Relaxed surfaces of NiSeO3 (Pnma)

Miller indices refer to the conventional cell with roughly a = 5.9 Å, b = 7.5 Å, c = 4.9 Å. A slab's termination, or an adsorbate's site, needn't be the most stable one. Unless it was free, the lattice is the bulk crystal's, which may come from another functional.

A (001) slab with CO added as an adsorbate (1 C, 8 Ni, 25 O and 8 Se atoms, net moment 2 μB), relaxed in r2SCAN+U with the first 13 atoms held:
42
Lattice="5.9028 0 0 0 7.5482 0 0 0 23.149" pbc="T T F"
O 1.268 0.56 5.894
O 1.269 3.216 5.893
O 3.295 5.659 5.864
Se 0.311 1.888 6.319
Se 4.965 5.661 6.276
Ni 2.872 0.045 6.809
Ni 2.871 3.732 6.809
O 4.808 4.292 7.31
O 4.807 7.031 7.307
O 3.355 1.889 7.536
O 0.364 1.888 8.094
O 1.811 4.366 8.419
O 1.812 6.96 8.42
Ni 5.874 0.007 9.022
Ni 5.874 3.756 9.014
Se 2.775 5.664 9.038
Se 3.047 1.874 9.238
O 3.998 0.544 9.802
O 3.995 3.208 9.784
O 5.405 5.668 9.958
O 2.483 5.667 10.731
O 1.049 0.53 10.848
O 1.047 3.212 10.789
Se 0.109 1.884 11.398
Ni 2.926 3.765 11.583
Se 5.729 5.645 11.636
Ni 2.881 7.53 11.638
O 4.763 4.352 12.265
O 4.753 6.947 12.308
O 3.274 1.851 12.484
O 0.452 1.918 13.049
O 1.891 4.252 13.257
O 1.506 6.907 13.494
Ni 5.862 3.644 13.864
Ni 5.599 7.471 13.989
Se 3.149 1.851 14.228
Se 2.058 5.515 14.417
O 3.916 0.349 14.598
O 4.241 3.012 14.754
O 0.626 5.09 15.196
C 0.213 0.302 15.664
O 0.493 0.55 16.729

A (001) slab with CO added as an adsorbate (1 C, 8 Ni, 25 O and 8 Se atoms), relaxed in r2SCAN+U with the first 13 atoms held:
42
Lattice="5.9028 0 0 0 7.5482 0 0 0 23.149" pbc="T T F"
O 1.268 0.56 5.894
O 1.269 3.216 5.893
O 3.295 5.659 5.864
Se 0.311 1.888 6.319
Se 4.965 5.661 6.276
Ni 2.872 0.045 6.809
Ni 2.871 3.732 6.809
O 4.808 4.292 7.31
O 4.807 7.031 7.307
O 3.355 1.889 7.536
O 0.364 1.888 8.094
O 1.811 4.366 8.419
O 1.812 6.96 8.42
Ni 5.876 0.011 9.011
Ni 5.875 3.765 9.018
Se 2.776 5.663 9.039
Se 3.052 1.886 9.239
O 4.005 0.559 9.793
O 4.005 3.214 9.792
O 5.43 5.677 9.936
O 2.488 5.661 10.725
O 1.062 0.555 10.848
O 1.04 3.207 10.849
Se 0.099 1.87 11.402
Ni 2.935 0.003 11.638
Ni 2.925 3.767 11.61
Se 5.725 5.68 11.625
O 4.749 4.383 12.238
O 4.785 6.982 12.269
O 3.306 1.895 12.533
O 0.397 1.887 13.105
O 1.878 4.267 13.318
O 1.83 6.995 13.302
Ni 5.831 3.724 13.818
Ni 5.83 0.091 13.97
Se 3.215 1.911 14.294
Se 2.029 5.645 14.338
O 4.068 0.517 14.731
O 4.251 3.165 14.767
O 0.367 5.586 14.794
C 0.526 0.742 15.877
O 0.531 1.036 16.962

A (001) slab with H added as an adsorbate (1 H, 8 Ni, 24 O and 8 Se atoms, net moment 0.2 μB), relaxed in r2SCAN with the first 24 atoms held:
41
Lattice="5.8971 0 0 0 7.5074 0 0 0 23.0788" pbc="T T F"
O 1.282 0.547 5.878
O 1.282 3.206 5.878
O 3.294 5.631 5.854
Se 0.321 1.877 6.295
Se 4.969 5.63 6.254
Ni 2.88 0.043 6.79
Ni 2.88 3.71 6.79
O 4.808 4.259 7.288
O 4.808 7.002 7.289
O 3.35 1.877 7.508
O 0.362 1.877 8.075
O 1.806 4.332 8.386
O 1.806 6.93 8.387
Ni 5.872 0.014 8.981
Ni 5.872 3.74 8.981
Se 2.773 5.631 9.009
Se 3.052 1.877 9.215
O 4.009 0.548 9.763
O 4.008 3.205 9.762
O 5.438 5.631 9.879
O 2.49 5.631 10.7
O 1.06 0.548 10.817
O 1.06 3.205 10.816
Se 0.104 1.877 11.363
Ni 2.922 3.79 11.543
Se 5.673 5.643 11.591
Ni 2.918 7.475 11.558
O 4.717 4.334 12.184
O 4.708 6.937 12.173
O 3.348 1.879 12.547
O 0.436 1.876 13.07
O 1.936 4.235 13.31
O 1.973 6.989 13.311
Ni 0.08 0.048 13.837
Ni 0.004 3.7 13.83
Se 3.171 2.026 14.224
Se 2.097 5.619 14.343
O 4.251 0.513 14.775
O 4.254 3.164 14.771
O 0.435 5.629 14.767
H 4.503 0.783 15.67

A (001) slab with H added as an adsorbate (1 H, 8 Ni, 24 O and 8 Se atoms, net moment 0.4 μB), relaxed in r2SCAN with the first 24 atoms held:
41
Lattice="5.8971 0 0 0 7.5074 0 0 0 23.0788" pbc="T T F"
O 1.282 0.547 5.878
O 1.282 3.206 5.878
O 3.294 5.631 5.854
Se 0.321 1.877 6.295
Se 4.969 5.63 6.254
Ni 2.88 0.043 6.79
Ni 2.88 3.71 6.79
O 4.808 4.259 7.288
O 4.808 7.002 7.289
O 3.35 1.877 7.508
O 0.362 1.877 8.075
O 1.806 4.332 8.386
O 1.806 6.93 8.387
Ni 5.872 0.014 8.981
Ni 5.872 3.74 8.981
Se 2.773 5.631 9.009
Se 3.052 1.877 9.215
O 4.009 0.548 9.763
O 4.008 3.205 9.762
O 5.438 5.631 9.879
O 2.49 5.631 10.7
O 1.06 0.548 10.817
O 1.06 3.205 10.816
Se 0.104 1.877 11.363
Ni 2.922 3.782 11.548
Ni 2.913 7.482 11.546
Se 5.672 5.671 11.593
O 4.723 4.349 12.187
O 4.697 6.953 12.158
O 3.317 1.917 12.508
O 0.453 1.886 13.064
O 1.902 4.221 13.323
O 2.08 6.955 13.414
Ni 5.86 3.691 13.791
Ni 0.18 0.114 13.905
Se 3.189 2.021 14.216
H 3.747 7.351 14.237
Se 2.013 5.544 14.419
O 4.259 0.555 14.666
O 4.256 3.171 14.749
O 0.336 5.639 14.708

A (001) slab with H added as an adsorbate (1 H, 8 Ni, 24 O and 8 Se atoms, net moment 1 μB), relaxed in HSE06+D4 with the first 24 atoms held:
41
Lattice="5.8971 0 0 0 7.5074 0 0 0 23.0788" pbc="T T F"
O 1.282 0.547 5.878
O 1.282 3.206 5.878
O 3.294 5.631 5.854
Se 0.321 1.877 6.295
Se 4.969 5.63 6.254
Ni 2.88 0.043 6.79
Ni 2.88 3.71 6.79
O 4.808 4.259 7.288
O 4.808 7.002 7.289
O 3.35 1.877 7.508
O 0.362 1.877 8.075
O 1.806 4.332 8.386
O 1.806 6.93 8.387
Ni 5.872 0.014 8.981
Ni 5.872 3.74 8.981
Se 2.773 5.631 9.009
Se 3.052 1.877 9.215
O 4.009 0.548 9.763
O 4.008 3.205 9.762
O 5.438 5.631 9.879
O 2.49 5.631 10.7
O 1.06 0.548 10.817
O 1.06 3.205 10.816
Se 0.104 1.877 11.363
Ni 2.941 3.8 11.545
Ni 2.9 7.466 11.547
Se 5.681 5.708 11.573
O 4.682 6.941 12.104
O 4.769 4.365 12.183
O 3.364 1.886 12.538
O 0.44 1.922 13.041
O 1.952 4.243 13.3
O 1.992 6.961 13.314
Ni 5.874 3.745 13.742
Ni 0.147 0.104 13.937
Se 3.189 2.028 14.2
Se 2.088 5.617 14.333
O 4.257 3.188 14.723
O 4.223 0.581 14.762
O 0.44 5.55 14.751
H 4.48 0.841 15.655

A (001) slab (12 Ni, 36 O and 12 Se atoms), relaxed in r2SCAN+U:
60
Lattice="5.9028 0 0 0 7.5482 0 0 0 28.0981" pbc="T T F"
O 1.285 0.559 7.147
O 1.283 3.215 7.148
O 3.319 5.662 7.117
Se 4.989 5.661 7.536
Se 0.328 1.887 7.578
Ni 2.892 0.044 8.056
Ni 2.89 3.73 8.057
O 4.826 4.292 8.568
O 4.828 7.03 8.567
O 3.373 1.887 8.782
O 0.378 1.887 9.351
O 1.824 4.364 9.67
O 1.828 6.96 9.671
Ni 5.891 0.012 10.282
Ni 5.888 3.762 10.282
Se 2.793 5.661 10.279
Se 3.063 1.886 10.482
O 4.016 0.561 11.039
O 4.013 3.215 11.039
O 5.45 5.661 11.198
O 2.505 5.661 11.969
O 1.062 0.568 12.114
O 1.062 3.206 12.114
Se 0.107 1.887 12.701
Ni 2.927 0.002 12.837
Ni 2.927 3.773 12.837
Se 5.751 5.661 12.89
O 4.8 4.342 13.501
O 4.799 6.98 13.501
O 3.352 1.887 13.693
O 0.401 1.887 14.405
O 1.848 4.342 14.597
O 1.849 6.981 14.598
Se 2.8 5.661 15.208
Ni 5.878 0.002 15.261
Ni 5.878 3.772 15.261
Se 3.058 1.887 15.397
O 4.014 0.568 15.984
O 4.013 3.206 15.984
O 5.456 5.661 16.129
O 2.498 5.661 16.9
O 1.061 0.559 17.059
O 1.065 3.213 17.059
Se 0.111 1.888 17.616
Ni 2.937 0.012 17.816
Ni 2.939 3.762 17.816
Se 5.745 5.662 17.819
O 4.779 4.363 18.427
O 4.775 6.958 18.429
O 3.33 1.887 18.747
O 0.422 1.887 19.316
O 1.877 4.292 19.531
O 1.875 7.03 19.53
Ni 5.842 0.044 20.041
Ni 5.843 3.73 20.042
Se 3.279 1.888 20.52
Se 2.037 5.662 20.562
O 4.235 0.559 20.95
O 4.237 3.215 20.951
O 0.367 5.66 20.981
